Relaxed structures from a DFT study of these cases:
- a 2-atom Bi cluster on bare θ-TaN(0001), ending in Ta
- a single Bi adatom on bare θ-TaN(0001), ending in Ta
- a 3-atom Bi cluster on bare θ-TaN(0001), ending in Ta
- a 4-atom Bi cluster on bare θ-TaN(0001), ending in Ta

They can include metastable forms and reference structures, such as a clean host or a free molecule. Learned potentials proposed many of the starting structures, and made any amorphous part.

A slab (BiN36Ta48), relaxed in PBEsol with the first 36 atoms held:
85
Lattice="10.1499 0 0 -5.0749 8.79 0 0 0 27.1" pbc="T T F"
Ta 0 0 2
Ta 5.075 0 2
Ta 2.537 1.465 2
Ta 7.612 1.465 2
Ta 0 2.93 2
Ta 5.075 2.93 2
Ta -2.538 4.395 2
Ta 2.537 4.395 2
Ta 0 5.86 2
Ta 5.075 5.86 2
Ta -2.538 7.325 2
Ta 2.537 7.325 2
N 3.383 0 3.44
N 8.458 0 3.44
N 0.846 1.465 3.44
N 5.921 1.465 3.44
N -1.692 2.93 3.44
N 3.383 2.93 3.44
N 0.846 4.395 3.44
N 5.921 4.395 3.44
N -1.692 5.86 3.44
N 3.383 5.86 3.44
N -4.229 7.325 3.44
N 0.846 7.325 3.44
Ta 0 0 4.88
Ta 5.075 0 4.88
Ta 2.537 1.465 4.88
Ta 7.612 1.465 4.88
Ta 0 2.93 4.88
Ta 5.075 2.93 4.88
Ta -2.538 4.395 4.88
Ta 2.537 4.395 4.88
Ta 0 5.86 4.88
Ta 5.075 5.86 4.88
Ta -2.538 7.325 4.88
Ta 2.537 7.325 4.88
N 3.383 0 6.321
N 8.461 0 6.316
N 0.846 1.465 6.316
N 5.921 1.464 6.316
N -1.692 2.93 6.316
N 3.382 2.93 6.316
N 0.844 4.397 6.316
N 5.919 4.393 6.316
N -1.693 5.86 6.316
N 3.383 5.86 6.316
N -4.229 7.324 6.316
N 0.846 7.326 6.316
Ta 0.003 0 7.758
Ta 5.075 0 7.762
Ta 2.537 1.465 7.762
Ta 7.615 1.464 7.755
Ta 0 2.933 7.754
Ta 5.073 2.927 7.758
Ta 2.535 4.397 7.754
Ta 7.61 4.393 7.754
Ta -0.002 5.863 7.758
Ta 5.074 5.857 7.754
Ta -2.538 7.325 7.762
Ta 2.54 7.326 7.755
N 3.383 0 9.2
N 8.472 0 9.166
N 0.836 1.469 9.158
N 5.928 1.47 9.158
N -1.692 2.929 9.159
N 3.385 2.94 9.157
N 0.838 4.407 9.165
N 5.914 4.383 9.165
N -1.691 5.848 9.157
N 3.383 5.86 9.159
N 0.853 7.319 9.158
N 5.911 7.32 9.158
Ta 0.026 0.001 10.626
Ta 5.127 0 10.616
Ta 2.511 1.512 10.615
Ta 7.637 1.454 10.614
Ta 5.06 2.906 10.625
Ta -0.004 2.957 10.614
Ta 2.516 4.412 10.614
Ta 7.59 4.378 10.614
Ta 5.071 5.833 10.614
Ta -0.012 5.882 10.625
Ta -2.565 7.275 10.615
Ta 2.562 7.337 10.614
Bi -1.71 8.782 12.932

A slab (BiN36Ta48, net moment 5.9 μB), relaxed in r2SCAN+rVV10 with the first 36 atoms held:
85
Lattice="10.1499 0 0 -5.0749 8.79 0 0 0 27.1" pbc="T T F"
Ta 0 0 2
Ta 5.075 0 2
Ta 2.537 1.465 2
Ta 7.612 1.465 2
Ta 0 2.93 2
Ta 5.075 2.93 2
Ta -2.538 4.395 2
Ta 2.537 4.395 2
Ta 0 5.86 2
Ta 5.075 5.86 2
Ta -2.538 7.325 2
Ta 2.537 7.325 2
N 3.383 0 3.44
N 8.458 0 3.44
N 0.846 1.465 3.44
N 5.921 1.465 3.44
N -1.692 2.93 3.44
N 3.383 2.93 3.44
N 0.846 4.395 3.44
N 5.921 4.395 3.44
N -1.692 5.86 3.44
N 3.383 5.86 3.44
N -4.229 7.325 3.44
N 0.846 7.325 3.44
Ta 0 0 4.88
Ta 5.075 0 4.88
Ta 2.537 1.465 4.88
Ta 7.612 1.465 4.88
Ta 0 2.93 4.88
Ta 5.075 2.93 4.88
Ta -2.538 4.395 4.88
Ta 2.537 4.395 4.88
Ta 0 5.86 4.88
Ta 5.075 5.86 4.88
Ta -2.538 7.325 4.88
Ta 2.537 7.325 4.88
N 3.383 0 6.326
N 8.461 0 6.321
N 0.846 1.465 6.322
N 5.921 1.464 6.322
N -1.692 2.93 6.322
N 3.382 2.93 6.322
N 0.844 4.397 6.321
N 5.919 4.393 6.321
N -1.692 5.86 6.322
N 3.383 5.86 6.322
N -4.229 7.324 6.322
N 0.846 7.326 6.322
Ta 0.003 0 7.77
Ta 5.075 0 7.774
Ta 2.537 1.465 7.774
Ta 7.615 1.464 7.766
Ta -0.001 2.933 7.766
Ta 5.073 2.927 7.77
Ta 2.535 4.397 7.766
Ta 7.61 4.393 7.766
Ta -0.002 5.863 7.77
Ta 5.074 5.858 7.766
Ta -2.538 7.325 7.774
Ta 2.54 7.326 7.766
N 3.383 0 9.215
N 8.472 0 9.181
N 0.838 1.47 9.173
N 5.929 1.469 9.173
N -1.692 2.93 9.176
N 3.383 2.94 9.173
N 0.839 4.408 9.181
N 5.913 4.383 9.18
N -1.693 5.85 9.173
N 3.383 5.86 9.176
N 0.854 7.321 9.173
N 5.912 7.32 9.173
Ta 5.127 0 10.645
Ta 2.511 1.512 10.644
Ta 7.639 1.452 10.644
Ta -0.002 2.959 10.643
Ta 2.513 4.413 10.644
Ta 7.588 4.378 10.643
Ta 5.073 5.831 10.643
Ta -2.565 7.277 10.644
Ta 2.564 7.339 10.643
Ta 0.028 0.001 10.656
Ta 5.06 2.905 10.655
Ta -0.014 5.884 10.655
Bi -1.706 8.785 12.967

A slab (BiN36Ta48), relaxed in RPBE with the first 36 atoms held:
85
Lattice="10.1499 0 0 -5.0749 8.79 0 0 0 27.1" pbc="T T F"
Ta 0 0 2
Ta 5.075 0 2
Ta 2.537 1.465 2
Ta 7.612 1.465 2
Ta 0 2.93 2
Ta 5.075 2.93 2
Ta -2.538 4.395 2
Ta 2.537 4.395 2
Ta 0 5.86 2
Ta 5.075 5.86 2
Ta -2.538 7.325 2
Ta 2.537 7.325 2
N 3.383 0 3.44
N 8.458 0 3.44
N 0.846 1.465 3.44
N 5.921 1.465 3.44
N -1.692 2.93 3.44
N 3.383 2.93 3.44
N 0.846 4.395 3.44
N 5.921 4.395 3.44
N -1.692 5.86 3.44
N 3.383 5.86 3.44
N -4.229 7.325 3.44
N 0.846 7.325 3.44
Ta 0 0 4.88
Ta 5.075 0 4.88
Ta 2.537 1.465 4.88
Ta 7.612 1.465 4.88
Ta 0 2.93 4.88
Ta 5.075 2.93 4.88
Ta -2.538 4.395 4.88
Ta 2.537 4.395 4.88
Ta 0 5.86 4.88
Ta 5.075 5.86 4.88
Ta -2.538 7.325 4.88
Ta 2.537 7.325 4.88
N 3.383 0 6.348
N 8.46 0 6.344
N 0.846 1.466 6.345
N 5.921 1.464 6.345
N -1.692 2.93 6.344
N 3.382 2.93 6.345
N 0.844 4.397 6.344
N 5.919 4.393 6.344
N -1.693 5.86 6.345
N 3.383 5.86 6.344
N -4.229 7.324 6.345
N 0.846 7.326 6.345
Ta 0.002 0 7.813
Ta 5.075 0 7.818
Ta 2.537 1.465 7.818
Ta 7.614 1.464 7.81
Ta 0 2.932 7.81
Ta 5.073 2.928 7.813
Ta 2.536 4.396 7.81
Ta 7.61 4.394 7.81
Ta -0.002 5.862 7.813
Ta 5.074 5.858 7.81
Ta -2.538 7.325 7.818
Ta 2.539 7.326 7.81
N 8.472 0 9.249
N 0.837 1.469 9.242
N 5.928 1.47 9.242
N -1.692 2.93 9.243
N 3.384 2.939 9.242
N 0.839 4.407 9.249
N 5.914 4.383 9.249
N -1.691 5.85 9.241
N 3.383 5.86 9.243
N 0.853 7.32 9.242
N 5.912 7.321 9.241
N 3.383 0 9.28
Ta 0.028 0 10.741
Ta 5.123 0 10.73
Ta 2.513 1.508 10.729
Ta 7.638 1.453 10.727
Ta 5.061 2.906 10.74
Ta -0.003 2.958 10.727
Ta 2.514 4.413 10.727
Ta 7.589 4.378 10.727
Ta 5.072 5.832 10.727
Ta -0.014 5.884 10.74
Ta -2.562 7.282 10.729
Ta 2.563 7.337 10.727
Bi -1.701 8.787 13.114

A slab (Bi2N36Ta48), relaxed in PBEsol with the first 36 atoms held:
86
Lattice="10.1499 0 0 -5.0749 8.79 0 0 0 27.1" pbc="T T F"
Ta 0 0 2
Ta 5.075 0 2
Ta 2.537 1.465 2
Ta 7.612 1.465 2
Ta 0 2.93 2
Ta 5.075 2.93 2
Ta -2.538 4.395 2
Ta 2.537 4.395 2
Ta 0 5.86 2
Ta 5.075 5.86 2
Ta -2.538 7.325 2
Ta 2.537 7.325 2
N 3.383 0 3.44
N 8.458 0 3.44
N 0.846 1.465 3.44
N 5.921 1.465 3.44
N -1.692 2.93 3.44
N 3.383 2.93 3.44
N 0.846 4.395 3.44
N 5.921 4.395 3.44
N -1.692 5.86 3.44
N 3.383 5.86 3.44
N -4.229 7.325 3.44
N 0.846 7.325 3.44
Ta 0 0 4.88
Ta 5.075 0 4.88
Ta 2.537 1.465 4.88
Ta 7.612 1.465 4.88
Ta 0 2.93 4.88
Ta 5.075 2.93 4.88
Ta -2.538 4.395 4.88
Ta 2.537 4.395 4.88
Ta 0 5.86 4.88
Ta 5.075 5.86 4.88
Ta -2.538 7.325 4.88
Ta 2.537 7.325 4.88
N 3.385 0 6.317
N 8.458 0.001 6.317
N 0.847 1.465 6.317
N 5.921 1.465 6.321
N 3.384 2.93 6.317
N 8.458 2.929 6.317
N 0.846 4.395 6.316
N 5.92 4.394 6.317
N -1.693 5.858 6.316
N 3.382 5.862 6.316
N -4.229 7.324 6.316
N 0.845 7.326 6.317
Ta 5.074 0.001 7.764
Ta 2.537 1.465 7.758
Ta 7.61 1.465 7.764
Ta 0.004 2.931 7.755
Ta 5.074 2.929 7.763
Ta 2.538 4.397 7.753
Ta 7.612 4.391 7.756
Ta -0.002 5.861 7.754
Ta 5.072 5.859 7.753
Ta -2.536 7.323 7.753
Ta 2.537 7.329 7.756
Ta -5.071 8.789 7.755
N 3.372 -0.001 9.163
N 0.854 1.465 9.179
N 5.915 1.466 9.204
N -1.687 2.938 9.162
N 3.373 2.931 9.163
N 0.855 4.415 9.157
N 5.922 4.403 9.159
N -1.697 5.853 9.169
N 3.378 5.867 9.168
N 0.848 7.316 9.159
N 5.93 7.305 9.156
N 3.388 8.782 9.162
Ta 2.563 1.464 10.618
Ta 7.666 1.465 10.624
Ta 0.01 2.954 10.603
Ta 5.049 2.971 10.626
Ta 2.527 4.418 10.616
Ta 7.594 4.402 10.622
Ta -0.007 5.861 10.623
Ta 5.067 5.858 10.621
Ta -2.548 7.303 10.616
Ta 2.517 7.318 10.623
Ta -0.025 8.749 10.625
Ta 5.085 8.765 10.601
Bi -0.594 1.46 12.995
Bi 5.984 1.462 12.959

A slab (Bi2N36Ta48), relaxed in PBEsol with the first 36 atoms held:
86
Lattice="10.1499 0 0 -5.0749 8.79 0 0 0 27.1" pbc="T T F"
Ta 0 0 2
Ta 5.075 0 2
Ta 2.537 1.465 2
Ta 7.612 1.465 2
Ta 0 2.93 2
Ta 5.075 2.93 2
Ta -2.538 4.395 2
Ta 2.537 4.395 2
Ta 0 5.86 2
Ta 5.075 5.86 2
Ta -2.538 7.325 2
Ta 2.537 7.325 2
N 3.383 0 3.44
N 8.458 0 3.44
N 0.846 1.465 3.44
N 5.921 1.465 3.44
N -1.692 2.93 3.44
N 3.383 2.93 3.44
N 0.846 4.395 3.44
N 5.921 4.395 3.44
N -1.692 5.86 3.44
N 3.383 5.86 3.44
N -4.229 7.325 3.44
N 0.846 7.325 3.44
Ta 0 0 4.88
Ta 5.075 0 4.88
Ta 2.537 1.465 4.88
Ta 7.612 1.465 4.88
Ta 0 2.93 4.88
Ta 5.075 2.93 4.88
Ta -2.538 4.395 4.88
Ta 2.537 4.395 4.88
Ta 0 5.86 4.88
Ta 5.075 5.86 4.88
Ta -2.538 7.325 4.88
Ta 2.537 7.325 4.88
N 3.382 0 6.32
N 8.46 -0.001 6.315
N 0.846 1.466 6.32
N 5.922 1.466 6.316
N -1.691 2.931 6.317
N 3.384 2.929 6.318
N 0.844 4.396 6.317
N 5.92 4.393 6.318
N -1.694 5.862 6.318
N 3.383 5.857 6.316
N -4.229 7.324 6.317
N 0.845 7.325 6.316
Ta 5.076 0 7.755
Ta 2.535 1.465 7.762
Ta 7.614 1.465 7.753
Ta -0.001 2.932 7.76
Ta 5.078 2.929 7.759
Ta -2.539 4.397 7.756
Ta 2.536 4.393 7.755
Ta -0.005 5.863 7.754
Ta 5.075 5.856 7.754
Ta -2.537 7.329 7.764
Ta 2.54 7.323 7.751
Ta -5.073 8.787 7.759
N 3.386 0.004 9.184
N 0.832 1.466 9.191
N 5.937 1.47 9.165
N 3.392 2.943 9.163
N 8.449 2.93 9.161
N 0.841 4.415 9.159
N 5.922 4.394 9.171
N -1.7 5.87 9.176
N 3.38 5.851 9.164
N 0.858 7.308 9.154
N 5.925 7.307 9.161
N 3.379 8.786 9.156
Ta 2.556 1.514 10.613
Ta 7.644 1.456 10.611
Ta 5.074 2.909 10.633
Ta -0.023 2.985 10.619
Ta 2.52 4.411 10.622
Ta 7.599 4.406 10.616
Ta 5.077 5.843 10.617
Ta -0.01 5.872 10.622
Ta -2.56 7.317 10.642
Ta 2.543 7.306 10.613
Ta 5.052 8.747 10.61
Ta 0.053 8.781 10.596
Bi 4.026 0.837 13.022
Bi 0.784 1.462 12.975

A slab (Bi2N36Ta48), relaxed in PBEsol with the first 36 atoms held:
86
Lattice="10.1499 0 0 -5.0749 8.79 0 0 0 27.1" pbc="T T F"
Ta 0 0 2
Ta 5.075 0 2
Ta 2.537 1.465 2
Ta 7.612 1.465 2
Ta 0 2.93 2
Ta 5.075 2.93 2
Ta -2.538 4.395 2
Ta 2.537 4.395 2
Ta 0 5.86 2
Ta 5.075 5.86 2
Ta -2.538 7.325 2
Ta 2.537 7.325 2
N 3.383 0 3.44
N 8.458 0 3.44
N 0.846 1.465 3.44
N 5.921 1.465 3.44
N -1.692 2.93 3.44
N 3.383 2.93 3.44
N 0.846 4.395 3.44
N 5.921 4.395 3.44
N -1.692 5.86 3.44
N 3.383 5.86 3.44
N -4.229 7.325 3.44
N 0.846 7.325 3.44
Ta 0 0 4.88
Ta 5.075 0 4.88
Ta 2.537 1.465 4.88
Ta 7.612 1.465 4.88
Ta 0 2.93 4.88
Ta 5.075 2.93 4.88
Ta -2.538 4.395 4.88
Ta 2.537 4.395 4.88
Ta 0 5.86 4.88
Ta 5.075 5.86 4.88
Ta -2.538 7.325 4.88
Ta 2.537 7.325 4.88
N 3.383 0 6.317
N 8.459 -0.001 6.318
N 0.845 1.464 6.317
N 5.921 1.465 6.317
N -1.692 2.93 6.317
N 3.383 2.93 6.317
N 0.846 4.395 6.317
N 5.92 4.397 6.317
N -1.692 5.86 6.317
N 3.384 5.861 6.318
N 0.848 7.325 6.317
N 5.92 7.325 6.319
Ta 5.075 0.001 7.755
Ta 2.538 1.464 7.755
Ta 7.612 1.464 7.757
Ta -0.001 2.93 7.755
Ta 5.074 2.93 7.756
Ta -2.537 4.396 7.756
Ta 2.538 4.396 7.757
Ta 0.001 5.859 7.756
Ta 5.074 5.861 7.761
Ta -2.538 7.325 7.757
Ta 2.538 7.325 7.761
Ta 5.074 8.789 7.761
N 3.387 0 9.164
N 8.456 0.005 9.173
N 0.849 1.472 9.163
N 5.919 1.469 9.164
N -1.694 2.934 9.164
N 3.381 2.926 9.164
N 0.844 4.391 9.164
N 5.925 4.388 9.163
N -1.687 5.861 9.165
N 3.38 5.856 9.173
N -4.224 7.326 9.174
N 0.839 7.326 9.163
Ta 0.01 0.021 10.624
Ta 2.532 1.465 10.616
Ta 7.603 1.482 10.616
Ta 0.002 2.927 10.615
Ta 5.076 2.933 10.616
Ta 2.527 4.378 10.616
Ta 7.609 4.395 10.616
Ta 5.088 5.838 10.623
Ta 0.003 5.864 10.616
Ta -2.518 7.326 10.617
Ta 2.514 7.327 10.624
Ta 0.002 8.787 10.615
Bi 4.248 7.28 13.01
Bi 4.182 7.472 15.711

A slab (Bi2N36Ta48, net moment 3.9 μB), relaxed in r2SCAN+rVV10 with the first 36 atoms held:
86
Lattice="10.1499 0 0 -5.0749 8.79 0 0 0 27.1" pbc="T T F"
Ta 0 0 2
Ta 5.075 0 2
Ta 2.537 1.465 2
Ta 7.612 1.465 2
Ta 0 2.93 2
Ta 5.075 2.93 2
Ta -2.538 4.395 2
Ta 2.537 4.395 2
Ta 0 5.86 2
Ta 5.075 5.86 2
Ta -2.538 7.325 2
Ta 2.537 7.325 2
N 3.383 0 3.44
N 8.458 0 3.44
N 0.846 1.465 3.44
N 5.921 1.465 3.44
N -1.692 2.93 3.44
N 3.383 2.93 3.44
N 0.846 4.395 3.44
N 5.921 4.395 3.44
N -1.692 5.86 3.44
N 3.383 5.86 3.44
N -4.229 7.325 3.44
N 0.846 7.325 3.44
Ta 0 0 4.88
Ta 5.075 0 4.88
Ta 2.537 1.465 4.88
Ta 7.612 1.465 4.88
Ta 0 2.93 4.88
Ta 5.075 2.93 4.88
Ta -2.538 4.395 4.88
Ta 2.537 4.395 4.88
Ta 0 5.86 4.88
Ta 5.075 5.86 4.88
Ta -2.538 7.325 4.88
Ta 2.537 7.325 4.88
N 3.382 0 6.325
N 8.46 -0.001 6.321
N 0.846 1.466 6.326
N 5.922 1.466 6.321
N -1.691 2.931 6.322
N 3.384 2.929 6.324
N 0.845 4.396 6.323
N 5.92 4.394 6.323
N -1.694 5.862 6.323
N 3.382 5.857 6.322
N -4.229 7.324 6.323
N 0.845 7.325 6.321
Ta 5.076 -0.001 7.765
Ta 2.536 1.465 7.775
Ta 7.614 1.465 7.764
Ta -0.001 2.931 7.772
Ta 5.078 2.929 7.77
Ta -2.539 4.397 7.767
Ta 2.536 4.392 7.768
Ta -0.005 5.862 7.765
Ta 5.074 5.857 7.765
Ta -2.538 7.329 7.776
Ta 2.539 7.323 7.762
Ta -5.073 8.788 7.772
N 3.387 0.003 9.198
N 0.835 1.467 9.209
N 5.938 1.47 9.178
N 3.393 2.941 9.179
N 8.449 2.93 9.178
N 0.84 4.413 9.177
N 5.922 4.396 9.186
N -1.701 5.87 9.191
N 3.379 5.851 9.182
N 0.857 7.308 9.17
N 5.924 7.308 9.178
N 3.38 8.786 9.173
Ta 2.563 1.51 10.641
Ta 7.649 1.458 10.641
Ta -0.023 2.983 10.647
Ta 7.597 4.409 10.644
Ta 5.074 5.842 10.644
Ta 2.544 7.304 10.642
Ta 0.052 8.78 10.619
Ta 5.052 8.751 10.64
Ta 5.08 2.91 10.66
Ta 2.517 4.409 10.655
Ta -0.015 5.876 10.651
Ta -2.567 7.315 10.673
Bi 0.828 1.487 13.014
Bi 4.099 0.868 13.062

A slab (Bi2N36Ta48), relaxed in RPBE with the first 36 atoms held:
86
Lattice="10.1499 0 0 -5.0749 8.79 0 0 0 27.1" pbc="T T F"
Ta 0 0 2
Ta 5.075 0 2
Ta 2.537 1.465 2
Ta 7.612 1.465 2
Ta 0 2.93 2
Ta 5.075 2.93 2
Ta -2.538 4.395 2
Ta 2.537 4.395 2
Ta 0 5.86 2
Ta 5.075 5.86 2
Ta -2.538 7.325 2
Ta 2.537 7.325 2
N 3.383 0 3.44
N 8.458 0 3.44
N 0.846 1.465 3.44
N 5.921 1.465 3.44
N -1.692 2.93 3.44
N 3.383 2.93 3.44
N 0.846 4.395 3.44
N 5.921 4.395 3.44
N -1.692 5.86 3.44
N 3.383 5.86 3.44
N -4.229 7.325 3.44
N 0.846 7.325 3.44
Ta 0 0 4.88
Ta 5.075 0 4.88
Ta 2.537 1.465 4.88
Ta 7.612 1.465 4.88
Ta 0 2.93 4.88
Ta 5.075 2.93 4.88
Ta -2.538 4.395 4.88
Ta 2.537 4.395 4.88
Ta 0 5.86 4.88
Ta 5.075 5.86 4.88
Ta -2.538 7.325 4.88
Ta 2.537 7.325 4.88
N 3.382 0.001 6.348
N 8.46 -0.001 6.343
N 0.847 1.465 6.349
N 5.921 1.465 6.344
N -1.691 2.931 6.345
N 3.383 2.929 6.347
N 0.845 4.396 6.346
N 5.92 4.394 6.346
N -1.695 5.862 6.346
N 3.382 5.858 6.344
N -4.229 7.324 6.345
N 0.845 7.325 6.344
Ta 5.076 0 7.81
Ta 2.536 1.465 7.822
Ta 7.614 1.465 7.807
Ta -0.001 2.932 7.815
Ta 5.077 2.928 7.813
Ta -2.539 4.397 7.811
Ta 2.536 4.392 7.811
Ta -0.005 5.863 7.809
Ta 5.074 5.856 7.809
Ta -2.538 7.329 7.819
Ta 2.539 7.323 7.806
Ta -5.072 8.788 7.814
N 5.938 1.47 9.246
N 3.392 2.941 9.25
N 8.45 2.929 9.244
N 0.841 4.413 9.244
N 3.379 5.851 9.249
N 0.856 7.311 9.238
N 5.924 7.308 9.245
N 3.381 8.787 9.24
N 3.386 0.002 9.267
N 0.835 1.466 9.273
N 5.921 4.394 9.254
N -1.7 5.87 9.26
Ta 2.557 1.508 10.741
Ta 7.645 1.457 10.724
Ta 5.076 2.909 10.745
Ta -0.021 2.98 10.731
Ta 2.52 4.409 10.738
Ta 7.599 4.406 10.727
Ta 5.075 5.843 10.728
Ta -0.012 5.873 10.734
Ta 2.544 7.306 10.725
Ta 0.048 8.785 10.711
Ta 5.055 8.754 10.724
Ta -2.563 7.318 10.756
Bi 4.069 0.829 13.212
Bi 0.768 1.472 13.167

A slab (Bi2N36Ta48, net moment 4 μB), relaxed in r2SCAN+rVV10 with the first 36 atoms held:
86
Lattice="10.1499 0 0 -5.0749 8.79 0 0 0 27.1" pbc="T T F"
Ta 0 0 2
Ta 5.075 0 2
Ta 2.537 1.465 2
Ta 7.612 1.465 2
Ta 0 2.93 2
Ta 5.075 2.93 2
Ta -2.538 4.395 2
Ta 2.537 4.395 2
Ta 0 5.86 2
Ta 5.075 5.86 2
Ta -2.538 7.325 2
Ta 2.537 7.325 2
N 3.383 0 3.44
N 8.458 0 3.44
N 0.846 1.465 3.44
N 5.921 1.465 3.44
N -1.692 2.93 3.44
N 3.383 2.93 3.44
N 0.846 4.395 3.44
N 5.921 4.395 3.44
N -1.692 5.86 3.44
N 3.383 5.86 3.44
N -4.229 7.325 3.44
N 0.846 7.325 3.44
Ta 0 0 4.88
Ta 5.075 0 4.88
Ta 2.537 1.465 4.88
Ta 7.612 1.465 4.88
Ta 0 2.93 4.88
Ta 5.075 2.93 4.88
Ta -2.538 4.395 4.88
Ta 2.537 4.395 4.88
Ta 0 5.86 4.88
Ta 5.075 5.86 4.88
Ta -2.538 7.325 4.88
Ta 2.537 7.325 4.88
N 3.384 0.001 6.322
N 0.844 1.462 6.325
N 5.919 1.466 6.32
N -1.69 2.928 6.321
N 3.38 2.931 6.323
N 0.845 4.393 6.324
N 5.921 4.396 6.318
N -1.688 5.86 6.321
N 3.381 5.862 6.326
N -4.229 7.327 6.322
N 0.846 7.325 6.324
N 3.384 8.789 6.327
Ta 5.074 0.001 7.765
Ta 2.534 1.465 7.768
Ta 7.609 1.465 7.765
Ta -0.001 2.925 7.771
Ta 5.07 2.935 7.76
Ta -2.533 4.394 7.76
Ta 2.534 4.398 7.775
Ta 0.004 5.857 7.77
Ta 5.074 5.861 7.765
Ta -2.533 7.324 7.762
Ta 2.537 7.327 7.781
Ta 5.073 8.787 7.781
N 8.459 0.005 9.21
N 0.844 1.458 9.191
N 5.886 1.479 9.16
N -1.685 2.936 9.172
N 3.38 2.933 9.178
N 0.839 4.383 9.189
N 5.928 4.391 9.161
N -1.679 5.856 9.176
N 3.382 5.862 9.212
N -4.207 7.319 9.164
N 0.834 7.328 9.18
N -1.686 8.789 9.179
Ta 2.534 1.459 10.647
Ta 7.534 1.516 10.621
Ta 5.056 2.975 10.641
Ta -2.515 4.41 10.636
Ta 5.145 5.86 10.616
Ta -2.499 7.317 10.638
Ta 5.066 0.037 10.652
Ta -0.005 2.883 10.661
Ta 2.503 4.369 10.652
Ta 0.02 5.842 10.661
Ta 2.479 7.353 10.659
Ta -5.039 8.751 10.68
Bi 8.474 0.584 13.043
Bi 3.628 6.037 13.01

A slab (Bi2N36Ta48, net moment 0.8 μB), relaxed in RPBE with the first 36 atoms held:
86
Lattice="10.1499 0 0 -5.0749 8.79 0 0 0 27.1" pbc="T T F"
Ta 0 0 2
Ta 5.075 0 2
Ta 2.537 1.465 2
Ta 7.612 1.465 2
Ta 0 2.93 2
Ta 5.075 2.93 2
Ta -2.538 4.395 2
Ta 2.537 4.395 2
Ta 0 5.86 2
Ta 5.075 5.86 2
Ta -2.538 7.325 2
Ta 2.537 7.325 2
N 3.383 0 3.44
N 8.458 0 3.44
N 0.846 1.465 3.44
N 5.921 1.465 3.44
N -1.692 2.93 3.44
N 3.383 2.93 3.44
N 0.846 4.395 3.44
N 5.921 4.395 3.44
N -1.692 5.86 3.44
N 3.383 5.86 3.44
N -4.229 7.325 3.44
N 0.846 7.325 3.44
Ta 0 0 4.88
Ta 5.075 0 4.88
Ta 2.537 1.465 4.88
Ta 7.612 1.465 4.88
Ta 0 2.93 4.88
Ta 5.075 2.93 4.88
Ta -2.538 4.395 4.88
Ta 2.537 4.395 4.88
Ta 0 5.86 4.88
Ta 5.075 5.86 4.88
Ta -2.538 7.325 4.88
Ta 2.537 7.325 4.88
N 3.383 0 6.345
N 0.845 1.464 6.346
N 5.92 1.466 6.345
N -1.692 2.93 6.345
N 3.383 2.93 6.345
N 0.846 4.395 6.345
N 5.92 4.396 6.346
N -1.691 5.86 6.345
N 3.384 5.861 6.347
N 0.847 7.325 6.346
N 5.92 7.325 6.347
N 3.384 8.789 6.346
Ta 5.075 0.001 7.811
Ta 2.538 1.464 7.811
Ta 7.612 1.464 7.811
Ta -0.001 2.93 7.811
Ta 5.073 2.93 7.811
Ta -2.537 4.396 7.811
Ta 2.538 4.396 7.812
Ta 0.001 5.859 7.811
Ta 5.074 5.861 7.816
Ta -2.538 7.325 7.812
Ta 2.539 7.325 7.816
Ta 5.074 8.789 7.816
N 3.386 -0.001 9.249
N 0.848 1.47 9.247
N 5.919 1.468 9.248
N -1.694 2.933 9.248
N 3.381 2.927 9.249
N 0.845 4.392 9.249
N 5.924 4.389 9.247
N -1.688 5.86 9.249
N 0.84 7.326 9.247
N 8.455 0.005 9.255
N 3.38 5.856 9.255
N -4.224 7.326 9.255
Ta 0.009 0.019 10.742
Ta 2.532 1.466 10.729
Ta 7.603 1.481 10.728
Ta 0.003 2.927 10.729
Ta 5.077 2.932 10.73
Ta 2.528 4.379 10.73
Ta 7.61 4.393 10.73
Ta 5.087 5.839 10.74
Ta 0.002 5.865 10.729
Ta -2.52 7.326 10.729
Ta 2.516 7.327 10.742
Ta 0 8.786 10.729
Bi 4.252 7.273 13.19
Bi 4.184 7.43 15.987

A slab (Bi3N36Ta48), relaxed in PBEsol with the first 36 atoms held:
87
Lattice="10.1499 0 0 -5.0749 8.79 0 0 0 27.1" pbc="T T F"
Ta 0 0 2
Ta 5.075 0 2
Ta 2.537 1.465 2
Ta 7.612 1.465 2
Ta 0 2.93 2
Ta 5.075 2.93 2
Ta -2.538 4.395 2
Ta 2.537 4.395 2
Ta 0 5.86 2
Ta 5.075 5.86 2
Ta -2.538 7.325 2
Ta 2.537 7.325 2
N 3.383 0 3.44
N 8.458 0 3.44
N 0.846 1.465 3.44
N 5.921 1.465 3.44
N -1.692 2.93 3.44
N 3.383 2.93 3.44
N 0.846 4.395 3.44
N 5.921 4.395 3.44
N -1.692 5.86 3.44
N 3.383 5.86 3.44
N -4.229 7.325 3.44
N 0.846 7.325 3.44
Ta 0 0 4.88
Ta 5.075 0 4.88
Ta 2.537 1.465 4.88
Ta 7.612 1.465 4.88
Ta 0 2.93 4.88
Ta 5.075 2.93 4.88
Ta -2.538 4.395 4.88
Ta 2.537 4.395 4.88
Ta 0 5.86 4.88
Ta 5.075 5.86 4.88
Ta -2.538 7.325 4.88
Ta 2.537 7.325 4.88
N 3.382 0 6.321
N 8.461 0 6.317
N 0.846 1.464 6.321
N 5.922 1.464 6.318
N -1.693 2.931 6.318
N 3.382 2.927 6.317
N 0.843 4.395 6.316
N 5.92 4.394 6.318
N -1.694 5.862 6.318
N 3.384 5.858 6.316
N -4.229 7.325 6.321
N 0.847 7.326 6.316
Ta 5.078 0.001 7.758
Ta 2.534 1.464 7.768
Ta 7.615 1.466 7.758
Ta -0.003 2.933 7.758
Ta 5.074 2.928 7.758
Ta 2.535 4.391 7.753
Ta 7.61 4.397 7.759
Ta -0.003 5.864 7.753
Ta 5.074 5.856 7.758
Ta -2.538 7.328 7.767
Ta 2.542 7.326 7.753
Ta -5.072 8.788 7.767
N 3.395 0.008 9.191
N 8.455 0.001 9.171
N 0.83 1.47 9.191
N 5.932 1.474 9.164
N 3.385 2.932 9.17
N 8.443 2.935 9.166
N 0.844 4.415 9.156
N 5.922 4.377 9.167
N 3.363 5.847 9.157
N -1.692 5.856 9.171
N 0.864 7.314 9.158
N 5.922 7.308 9.187
Ta 2.535 1.504 10.633
Ta 7.639 1.477 10.633
Ta 5.074 2.899 10.631
Ta -0.031 2.989 10.611
Ta 2.511 4.397 10.62
Ta 7.589 4.41 10.635
Ta 5.04 5.806 10.611
Ta 0.013 5.88 10.621
Ta -2.507 7.31 10.628
Ta 2.547 7.305 10.622
Ta 0.067 8.788 10.61
Ta 5.046 8.765 10.63
Bi 3.642 0.165 13.014
Bi 0.53 1.582 13.014
Bi 5.958 6.988 13.019
